Relaxed structures from a DFT study of In on Ga's site at the threading mixed (a+c) dislocation in GaN (P63mc)

They can include metastable forms and reference structures, such as a clean host or a free molecule. Learned potentials proposed many of the starting structures, and made any amorphous part.

The defect in the dipole's cell (Ga335InN336), relaxed in r2SCAN:
672
Lattice="19.2073 -19.3712 2.4399 18.9034 19.3712 -3.2153 0 0 10.3674" pbc="T T T"
N 16.975 11.982 -1.853
N 21.714 9.214 -1.774
N 20.181 11.981 -1.752
N 23.343 11.995 -1.792
N 15.538 14.827 -1.788
N 18.753 14.764 -1.648
N 21.934 14.761 -1.632
Ga 28.041 7.452 -1.515
Ga 13.694 10.138 -1.526
Ga 15.302 7.279 -1.371
Ga 26.452 10.164 -1.375
N 20.638 17.535 -1.426
N 17.465 17.567 -1.434
Ga 16.905 10.108 -1.262
Ga 15.367 12.934 -1.294
Ga 24.912 7.428 -1.205
Ga 23.303 10.159 -1.179
Ga 24.943 12.916 -1.185
Ga 26.615 4.724 -1.134
Ga 18.551 7.345 -1.135
Ga 21.758 7.388 -1.085
Ga 20.121 10.13 -1.143
Ga 18.589 12.895 -1.117
Ga 21.783 12.906 -1.085
Ga 17.183 15.693 -0.984
Ga 20.333 4.611 -0.912
Ga 23.505 4.652 -0.941
Ga 20.375 15.671 -0.93
Ga 28.587 2.107 -0.804
Ga 25.445 1.929 -0.7
Ga 19.091 18.451 -0.708
Ga 35.346 0.975 -0.628
Ga 32.219 1.273 -0.618
Ga 19.137 1.822 -0.623
Ga 22.294 1.868 -0.635
Ga 30.303 -0.445 -0.51
Ga 27.322 -0.766 -0.35
N 32.568 4.782 -0.386
Ga 24.203 -0.884 -0.33
N 7.081 4.642 -0.277
Ga 12.849 0.537 -0.125
Ga 34.172 3.788 -0.122
N 10.355 4.575 -0.107
N 8.863 7.396 -0.057
Ga 26.179 -3.63 0.009
Ga 9.883 0.84 0.033
Ga 6.734 0.912 0.041
In 29.556 -3.46 0.135
Ga 3.572 0.919 0.053
N 10.526 10.205 0.111
N 31.549 -4.471 0.238
N 12.12 7.321 0.231
Ga 16.788 -3.8 0.315
Ga 5.445 3.696 0.266
Ga 8.655 3.664 0.335
N 29.549 4.801 0.255
N 13.722 4.403 0.413
N 27.979 7.473 0.425
N 13.728 10.169 0.444
Ga 7.211 6.47 0.458
Ga 11.927 3.573 0.562
Ga 10.428 6.412 0.647
N 15.331 7.277 0.601
N 26.406 10.185 0.569
N 12.202 -4.772 0.723
Ga 31.184 4.081 0.696
N 24.89 7.42 0.741
N 16.922 10.118 0.702
N 15.382 12.96 0.671
Ga 15.397 -6.588 0.83
Ga 31.32 -6.352 0.8
N 26.591 4.691 0.808
N 18.566 7.328 0.827
N 20.118 10.134 0.814
N 23.28 10.168 0.771
N 18.579 12.914 0.842
N 24.897 12.947 0.763
N 10.643 -7.436 0.879
N 17.127 4.501 0.931
Ga 29.605 6.606 0.874
N 21.759 7.375 0.869
Ga 12.083 9.202 0.882
N 21.754 12.928 0.868
N 33.494 -1.673 1.009
N 20.36 4.58 1.048
N 23.519 4.623 1.01
Ga 13.674 6.285 1.027
N 17.142 15.723 0.976
N 20.332 15.703 1.026
N 28.649 2.005 1.148
Ga 28.018 9.275 1.055
Ga 13.702 12.048 1.102
N 7.553 -7.386 1.232
Ga 13.844 -4.063 1.183
Ga 15.283 9.167 1.203
N 19.046 18.492 1.246
Ga 12.276 -6.584 1.33
N 9.227 -4.666 1.265
Ga 33.177 -3.567 1.273
N 35.361 1.024 1.331
N 32.239 1.326 1.321
N 19.165 1.778 1.336
N 22.328 1.834 1.323
N 25.492 1.875 1.259
Ga 26.501 6.534 1.307
Ga 24.88 9.25 1.338
N 30.297 -0.56 1.417
N 16.008 1.635 1.354
Ga 28.19 3.835 1.398
Ga 16.955 6.395 1.41
Ga 18.515 9.195 1.411
Ga 16.942 11.976 1.364
Ga 23.344 11.992 1.441
Ga 15.455 14.794 1.42
Ga 10.693 -9.239 1.494
N 6.165 -4.607 1.495
Ga 23.371 6.48 1.517
Ga 21.72 9.225 1.456
Ga 20.164 11.975 1.475
N 11.201 -1.986 1.562
N 24.238 -0.924 1.625
N 27.379 -0.86 1.604
Ga 15.599 3.508 1.587
Ga 20.191 6.448 1.55
Ga 18.712 14.743 1.573
Ga 21.909 14.746 1.598
N 8.06 -1.849 1.683
N 14.761 -1.367 1.703
N 17.9 -1.059 1.722
N 21.077 -0.966 1.659
Ga 35.148 -0.861 1.748
Ga 18.808 3.649 1.745
Ga 25.133 3.735 1.676
Ga 9.166 -6.504 1.776
Ga 10.831 -3.824 1.847
N 4.9 -1.832 1.761
N 12.832 0.568 1.804
Ga 21.995 3.698 1.767
N 34.142 3.862 1.811
Ga 17.432 17.533 1.788
Ga 20.606 17.512 1.801
N 23.03 -3.711 1.94
Ga 32.113 -0.596 1.878
N 19.87 -3.751 2.017
N 26.25 -3.675 1.975
N 3.597 0.943 2.008
N 6.759 0.94 1.996
N 9.897 0.882 1.984
Ga 23.966 0.951 2.04
Ga 27.154 1.034 1.979
Ga 30.365 1.485 2.021
N 23.071 -14.725 2.125
Ga 7.77 -3.708 2.133
Ga 17.667 0.828 2.104
Ga 20.803 0.909 2.076
Ga 33.852 2.008 2.124
N 19.902 -14.721 2.191
N 21.622 -6.488 2.185
N 24.817 -6.46 2.166
Ga 14.653 0.575 2.25
N 5.471 3.72 2.224
N 21.631 -11.981 2.27
N 24.829 -11.97 2.255
N 23.27 -9.226 2.261
N 26.488 -9.2 2.324
N 28.06 -6.407 2.321
N 16.768 -3.884 2.251
Ga 4.638 -3.691 2.256
N 29.582 -3.589 2.303
N 8.686 3.699 2.297
N 16.786 -14.655 2.381
N 18.476 -11.969 2.43
N 20.093 -9.248 2.357
N 18.472 -6.54 2.369
Ga 19.552 -1.885 2.437
Ga 22.713 -1.839 2.378
Ga 25.878 -1.792 2.365
Ga 29.056 -1.668 2.383
Ga 12.879 -1.402 2.405
Ga 9.707 -1.004 2.385
N 7.234 6.49 2.418
Ga 19.614 -18.451 2.527
Ga 16.389 -2.038 2.531
Ga 3.352 -0.923 2.492
Ga 6.524 -0.93 2.452
N 11.959 3.596 2.52
N 31.063 3.755 2.511
N 16.937 -9.258 2.616
N 10.464 6.431 2.614
Ga 21.478 -15.684 2.725
N 15.335 -11.937 2.747
Ga 21.489 -4.623 2.685
Ga 24.67 -4.583 2.658
Ga 11.563 1.699 2.716
Ga 2.048 1.847 2.735
Ga 8.386 1.818 2.727
Ga 5.215 1.851 2.714
Ga 18.339 -15.676 2.837
Ga 23.237 -7.37 2.841
N 15.339 -6.561 2.768
N 31.351 -6.313 2.756
Ga 27.94 -4.508 2.801
N 29.544 6.541 2.812
Ga 20.063 -12.919 2.941
Ga 23.223 -12.908 2.854
Ga 21.697 -10.153 2.937
Ga 24.874 -10.126 2.914
Ga 20.088 -7.411 2.948
Ga 26.441 -7.327 2.899
Ga 18.386 -4.685 2.855
Ga 7.101 4.615 2.945
Ga 32.67 4.68 2.86
N 12.117 9.198 2.854
Ga 28.084 -10.113 3.044
N 13.786 -9.24 3.007
N 13.726 -3.78 3.001
N 13.734 6.297 3.005
N 27.97 9.245 2.995
Ga 18.552 -10.163 3.116
Ga 10.359 4.532 3.105
N 13.721 12.066 3.074
Ga 16.94 -12.885 3.174
N 12.203 -11.895 3.193
Ga 16.967 -7.441 3.232
Ga 29.679 -7.278 3.159
N 33.122 -3.542 3.224
Ga 8.851 7.383 3.16
N 15.311 9.168 3.173
N 12.214 -6.528 3.27
Ga 15.316 -4.723 3.326
N 28.092 3.746 3.335
N 26.446 6.491 3.25
N 24.852 9.234 3.284
Ga 10.49 10.2 3.326
N 16.961 11.992 3.332
Ga 15.413 -10.144 3.443
N 10.636 -9.206 3.435
Ga 31.331 -4.405 3.368
N 16.979 6.377 3.375
Ga 12.079 7.298 3.44
N 18.528 9.193 3.372
N 21.713 9.215 3.409
N 20.176 11.983 3.432
N 23.341 11.995 3.391
N 15.48 14.841 3.392
N 15.537 3.519 3.525
Ga 29.695 4.746 3.497
N 20.18 6.426 3.507
N 23.336 6.45 3.467
N 18.736 14.767 3.534
Ga 13.83 -12.803 3.588
N 25.064 3.686 3.621
Ga 13.759 4.417 3.648
Ga 13.682 10.16 3.644
N 21.928 14.762 3.552
Ga 13.839 -7.446 3.666
N 9.105 -6.463 3.72
N 35.108 -0.819 3.7
N 18.765 3.62 3.703
N 21.943 3.656 3.72
Ga 28.041 7.45 3.668
N 17.453 17.571 3.748
N 10.735 -3.74 3.783
N 32.076 -0.571 3.815
Ga 15.298 7.286 3.81
Ga 26.452 10.164 3.808
N 20.633 17.535 3.757
Ga 12.265 -10.107 3.863
N 27.075 0.989 3.934
Ga 16.899 10.115 3.919
Ga 15.347 12.947 3.885
Ga 12.35 -4.728 3.969
N 20.746 0.86 4.029
N 23.898 0.899 3.995
N 30.289 1.366 3.954
Ga 26.615 4.721 4.049
Ga 18.549 7.348 4.048
Ga 24.912 7.427 3.978
Ga 20.119 10.132 4.04
Ga 23.302 10.159 4.004
Ga 24.942 12.916 3.998
Ga 10.709 -7.417 4.124
N 7.702 -3.659 4.079
N 17.617 0.787 4.053
N 33.844 2.09 4.072
Ga 17.082 4.552 4.143
Ga 21.757 7.388 4.098
Ga 18.582 12.897 4.065
Ga 21.78 12.907 4.098
N 4.584 -3.652 4.207
Ga 33.46 -1.732 4.221
N 14.615 0.547 4.183
Ga 23.505 4.65 4.242
Ga 17.161 15.698 4.189
N 22.653 -1.892 4.331
N 25.813 -1.844 4.317
N 28.948 -1.727 4.317
N 12.823 -1.328 4.341
N 9.647 -0.952 4.345
Ga 20.332 4.612 4.271
Ga 20.368 15.672 4.251
N 19.497 -1.94 4.391
N 3.3 -0.882 4.446
N 6.465 -0.884 4.408
Ga 28.585 2.095 4.382
N 19.635 -18.422 4.483
Ga 7.578 -7.386 4.474
Ga 9.256 -4.691 4.508
N 16.385 -2.116 4.482
Ga 22.294 1.867 4.549
Ga 25.447 1.922 4.481
Ga 19.086 18.45 4.475
N 21.432 -4.666 4.636
N 24.624 -4.622 4.614
Ga 35.338 0.972 4.555
Ga 32.206 1.26 4.564
Ga 15.985 1.71 4.576
Ga 19.137 1.822 4.56
N 21.495 -15.661 4.679
Ga 6.156 -4.623 4.731
Ga 30.303 -0.493 4.693
N 11.5 1.783 4.674
N 1.999 1.887 4.688
N 5.17 1.891 4.668
N 8.346 1.866 4.684
N 18.344 -15.645 4.786
N 23.233 -12.892 4.809
N 23.215 -7.388 4.796
N 18.307 -4.743 4.799
N 27.887 -4.555 4.757
Ga 11.149 -2.073 4.796
Ga 27.327 -0.786 4.832
N 32.567 4.784 4.796
N 20.056 -12.903 4.89
N 21.682 -10.152 4.888
N 24.88 -10.123 4.871
N 20.042 -7.432 4.895
N 26.443 -7.345 4.863
Ga 8.028 -1.884 4.91
Ga 14.733 -1.286 4.941
Ga 17.878 -0.998 4.943
Ga 21.049 -0.926 4.885
Ga 24.204 -0.886 4.854
N 7.081 4.642 4.907
N 28.112 -10.11 5.01
Ga 4.87 -1.854 4.99
N 16.91 -12.864 5.116
N 18.517 -10.164 5.06
N 29.718 -7.285 5.133
Ga 12.849 0.537 5.058
Ga 34.168 3.784 5.061
N 10.354 4.575 5.077
N 8.864 7.4 5.128
Ga 18.097 -17.508 5.244
N 16.899 -7.473 5.174
Ga 19.854 -3.712 5.249
Ga 22.997 -3.678 5.164
Ga 26.188 -3.628 5.193
Ga 9.882 0.84 5.216
Ga 3.57 0.919 5.237
Ga 6.734 0.912 5.225
N 15.199 -4.814 5.263
N 31.301 -4.379 5.334
N 10.53 10.216 5.299
Ga 19.953 -14.757 5.426
Ga 23.106 -14.752 5.354
N 15.357 -10.162 5.384
Ga 21.62 -6.462 5.418
Ga 24.796 -6.43 5.394
Ga 29.441 -3.534 5.416
Ga 5.445 3.696 5.449
N 29.549 4.807 5.435
N 12.12 7.321 5.414
N 13.762 -12.846 5.527
Ga 21.66 -11.992 5.503
Ga 24.838 -11.977 5.48
Ga 23.274 -9.215 5.49
Ga 26.472 -9.191 5.545
Ga 28.016 -6.379 5.543
Ga 16.789 -3.801 5.498
Ga 8.654 3.664 5.519
Ga 16.857 -14.71 5.622
Ga 20.119 -9.24 5.594
N 13.765 -7.48 5.606
Ga 18.493 -6.512 5.61
N 13.721 4.403 5.595
Ga 7.211 6.471 5.641
N 27.978 7.475 5.608
N 13.735 10.156 5.619
Ga 18.526 -11.988 5.669
Ga 11.927 3.573 5.745
N 12.203 -10.137 5.803
Ga 10.427 6.412 5.831
N 15.332 7.273 5.783
N 26.406 10.186 5.752
Ga 16.984 -9.269 5.857
Ga 31.279 -6.271 5.923
N 12.202 -4.772 5.906
Ga 31.185 4.089 5.88
N 24.889 7.422 5.924
N 16.923 10.115 5.885
N 24.898 12.947 5.947
N 15.394 12.961 5.858
Ga 15.4 -11.975 5.988
Ga 15.397 -6.589 6.013
N 26.587 4.699 5.99
N 18.566 7.327 6.011
N 20.119 10.133 5.997
N 23.28 10.169 5.954
N 18.585 12.915 6.025
N 10.643 -7.437 6.063
N 17.126 4.5 6.114
Ga 29.605 6.61 6.057
N 21.758 7.376 6.052
Ga 12.083 9.2 6.065
N 21.757 12.929 6.052
N 33.47 -1.656 6.188
N 20.358 4.581 6.231
N 23.515 4.628 6.192
Ga 13.674 6.284 6.21
Ga 28.019 9.277 6.238
N 17.175 15.73 6.151
N 20.342 15.705 6.207
Ga 13.844 -9.271 6.25
N 28.639 2.024 6.331
Ga 13.738 12.004 6.287
Ga 12.272 -11.933 6.436
N 7.552 -7.386 6.416
N 9.226 -4.666 6.448
Ga 13.845 -4.063 6.367
Ga 33.105 -3.537 6.421
N 25.477 1.891 6.438
Ga 15.289 9.156 6.386
N 19.052 18.494 6.429
Ga 12.276 -6.584 6.514
N 35.36 1.025 6.514
N 32.242 1.347 6.502
N 16.007 1.635 6.537
N 19.162 1.779 6.519
N 22.323 1.837 6.505
Ga 26.5 6.54 6.491
Ga 24.88 9.252 6.522
Ga 16.954 11.971 6.549
N 30.282 -0.488 6.61
Ga 28.188 3.85 6.578
Ga 16.956 6.392 6.594
Ga 18.517 9.193 6.595
Ga 21.72 9.225 6.64
Ga 23.346 11.992 6.625
Ga 15.53 14.793 6.612
Ga 10.693 -9.24 6.677
N 6.163 -4.607 6.679
N 11.201 -1.986 6.746
Ga 20.191 6.448 6.734
Ga 23.369 6.483 6.7
Ga 20.168 11.974 6.659
N 21.069 -0.964 6.842
N 24.22 -0.917 6.807
N 27.319 -0.807 6.769
Ga 15.599 3.508 6.771
Ga 18.733 14.742 6.758
Ga 21.916 14.746 6.781
N 4.898 -1.832 6.945
N 8.059 -1.85 6.867
N 14.76 -1.368 6.887
N 17.896 -1.059 6.905
Ga 35.136 -0.86 6.929
Ga 18.807 3.649 6.929
Ga 25.128 3.745 6.858
Ga 9.165 -6.504 6.96
Ga 10.831 -3.824 7.031
N 12.831 0.568 6.988
Ga 21.992 3.7 6.95
N 34.144 3.868 6.994
Ga 17.443 17.537 6.974
Ga 20.611 17.513 6.985
N 23.009 -3.71 7.12
N 26.182 -3.66 7.146
Ga 32.098 -0.576 7.065
N 18.047 -17.459 7.197
N 19.863 -3.751 7.2
N 3.596 0.942 7.192
N 6.758 0.94 7.179
N 9.897 0.882 7.168
Ga 23.958 0.957 7.222
Ga 27.134 1.065 7.159
Ga 30.362 1.505 7.201
N 23.07 -14.725 7.309
Ga 7.769 -3.709 7.317
N 29.354 -3.475 7.312
Ga 17.665 0.828 7.288
Ga 20.799 0.91 7.259
Ga 33.855 2.014 7.305
N 19.901 -14.722 7.375
N 24.829 -11.969 7.438
N 23.269 -9.227 7.444
N 21.62 -6.489 7.37
N 24.813 -6.459 7.353
N 16.765 -3.884 7.435
Ga 4.635 -3.691 7.439
Ga 14.652 0.575 7.434
N 5.471 3.72 7.407
N 21.63 -11.981 7.454
N 20.093 -9.249 7.541
N 26.488 -9.198 7.506
N 28.059 -6.401 7.504
Ga 25.856 -1.778 7.547
Ga 28.989 -1.606 7.473
N 8.686 3.699 7.481
N 16.783 -14.657 7.565
N 18.475 -11.97 7.613
N 18.471 -6.54 7.553
Ga 19.547 -1.885 7.62
Ga 22.701 -1.838 7.56
Ga 12.878 -1.403 7.589
Ga 9.706 -1.004 7.569
Ga 6.523 -0.931 7.636
N 7.234 6.489 7.602
Ga 19.61 -18.453 7.71
Ga 16.387 -2.038 7.715
Ga 3.35 -0.924 7.675
N 11.959 3.596 7.703
N 31.062 3.768 7.694
N 16.937 -9.258 7.799
Ga 24.638 -4.581 7.843
N 10.464 6.43 7.797
Ga 21.477 -15.685 7.909
N 15.335 -11.936 7.931
N 31.386 -6.319 7.921
Ga 21.478 -4.624 7.869
Ga 27.865 -4.482 7.933
Ga 11.563 1.698 7.9
Ga 2.047 1.846 7.918
Ga 8.386 1.817 7.911
Ga 5.214 1.851 7.897
Ga 18.337 -15.678 8.02
Ga 23.223 -12.908 8.038
Ga 23.235 -7.372 8.025
N 15.339 -6.561 7.952
Ga 18.382 -4.686 8.039
Ga 32.671 4.684 8.044
N 29.544 6.545 7.995
N 12.12 9.195 8.038
Ga 20.063 -12.92 8.124
Ga 21.696 -10.154 8.121
Ga 24.874 -10.125 8.097
Ga 20.086 -7.412 8.132
Ga 26.442 -7.325 8.084
Ga 7.1 4.615 8.128
Ga 28.086 -10.108 8.227
N 13.787 -9.24 8.19
N 13.725 -3.78 8.184
N 13.735 6.294 8.189
N 27.97 9.246 8.179
Ga 18.552 -10.164 8.299
Ga 29.681 -7.26 8.341
Ga 10.359 4.531 8.289
Ga 8.851 7.382 8.343
N 13.753 12.027 8.257
Ga 16.939 -12.886 8.358
N 12.204 -11.893 8.376
Ga 16.967 -7.442 8.415
N 33.21 -3.523 8.393
N 26.445 6.494 8.434
N 15.32 9.156 8.358
N 12.214 -6.527 8.453
Ga 15.315 -4.723 8.51
N 28.092 3.756 8.517
N 24.852 9.235 8.468
Ga 10.491 10.197 8.506
Ga 15.413 -10.144 8.627
N 10.637 -9.206 8.618
N 16.982 6.373 8.559
Ga 12.08 7.295 8.623
N 18.533 9.189 8.556
Ga 31.664 -4.586 8.711
N 15.538 3.518 8.71
Ga 29.696 4.752 8.682
N 20.181 6.424 8.691
N 23.336 6.451 8.651
Ga 13.831 -12.801 8.771
N 25.063 3.692 8.805
Ga 13.759 4.415 8.832
Ga 13.839 -7.446 8.85
N 9.106 -6.463 8.903
N 35.119 -0.815 8.883
N 18.766 3.618 8.887
N 21.943 3.657 8.904
Ga 12.266 -10.106 9.047
N 10.736 -3.74 8.966
N 32.084 -0.564 9.002
N 27.071 1.01 9.121
N 30.309 1.409 9.146
Ga 12.35 -4.728 9.152
N 17.617 0.787 9.237
N 20.746 0.861 9.213
N 23.898 0.903 9.179
Ga 10.709 -7.416 9.307
N 7.704 -3.659 9.262
N 33.854 2.095 9.256
Ga 17.084 4.55 9.328
N 4.587 -3.652 9.39
Ga 33.477 -1.712 9.42
N 28.932 -1.609 9.405
N 14.615 0.547 9.366
N 22.652 -1.89 9.515
N 25.815 -1.836 9.506
N 12.823 -1.328 9.525
N 9.648 -0.951 9.529
N 19.497 -1.94 9.575
N 3.303 -0.882 9.629
N 6.466 -0.883 9.591
N 19.633 -18.422 9.666
Ga 7.579 -7.385 9.657
Ga 9.257 -4.691 9.692
N 16.385 -2.116 9.665
N 21.429 -4.665 9.821
N 24.611 -4.619 9.803
Ga 15.985 1.71 9.76
N 21.495 -15.662 9.862
Ga 6.158 -4.623 9.915
N 27.819 -4.586 9.895
N 11.5 1.783 9.858
N 2.002 1.888 9.872
N 5.171 1.891 9.852
N 8.347 1.866 9.867
N 18.343 -15.644 9.97
N 23.233 -12.893 9.992
N 23.214 -7.39 9.98
N 26.439 -7.355 10.047
N 18.306 -4.743 9.983
Ga 11.149 -2.073 9.979
N 20.056 -12.903 10.074
N 21.682 -10.153 10.072
N 24.879 -10.126 10.054
N 20.041 -7.432 10.079
Ga 8.029 -1.883 10.094
Ga 14.733 -1.286 10.125
Ga 17.878 -0.997 10.128
Ga 21.049 -0.926 10.07
N 18.517 -10.163 10.244
N 28.113 -10.11 10.193
Ga 4.872 -1.854 10.173
N 16.91 -12.862 10.299
N 29.729 -7.272 10.316
Ga 18.096 -17.508 10.426
N 16.899 -7.472 10.358
N 15.198 -4.814 10.447
Ga 19.852 -3.711 10.434
Ga 22.991 -3.676 10.351
Ga 23.106 -14.752 10.538
Ga 19.954 -14.757 10.609
N 15.357 -10.161 10.568
Ga 21.619 -6.462 10.601
Ga 24.795 -6.431 10.575
N 13.763 -12.843 10.711
Ga 21.66 -11.992 10.687
Ga 24.837 -11.979 10.664
Ga 23.274 -9.216 10.674
Ga 26.47 -9.196 10.729
Ga 28.006 -6.378 10.721
Ga 16.859 -14.707 10.806
Ga 20.119 -9.24 10.778
N 13.765 -7.48 10.79
Ga 18.493 -6.512 10.794
Ga 18.527 -11.988 10.852
N 12.203 -10.135 10.987
Ga 16.984 -9.268 11.041
Ga 15.401 -11.973 11.172
Ga 13.844 -9.27 11.434
Ga 12.273 -11.931 11.619
N 18.052 -17.457 12.38
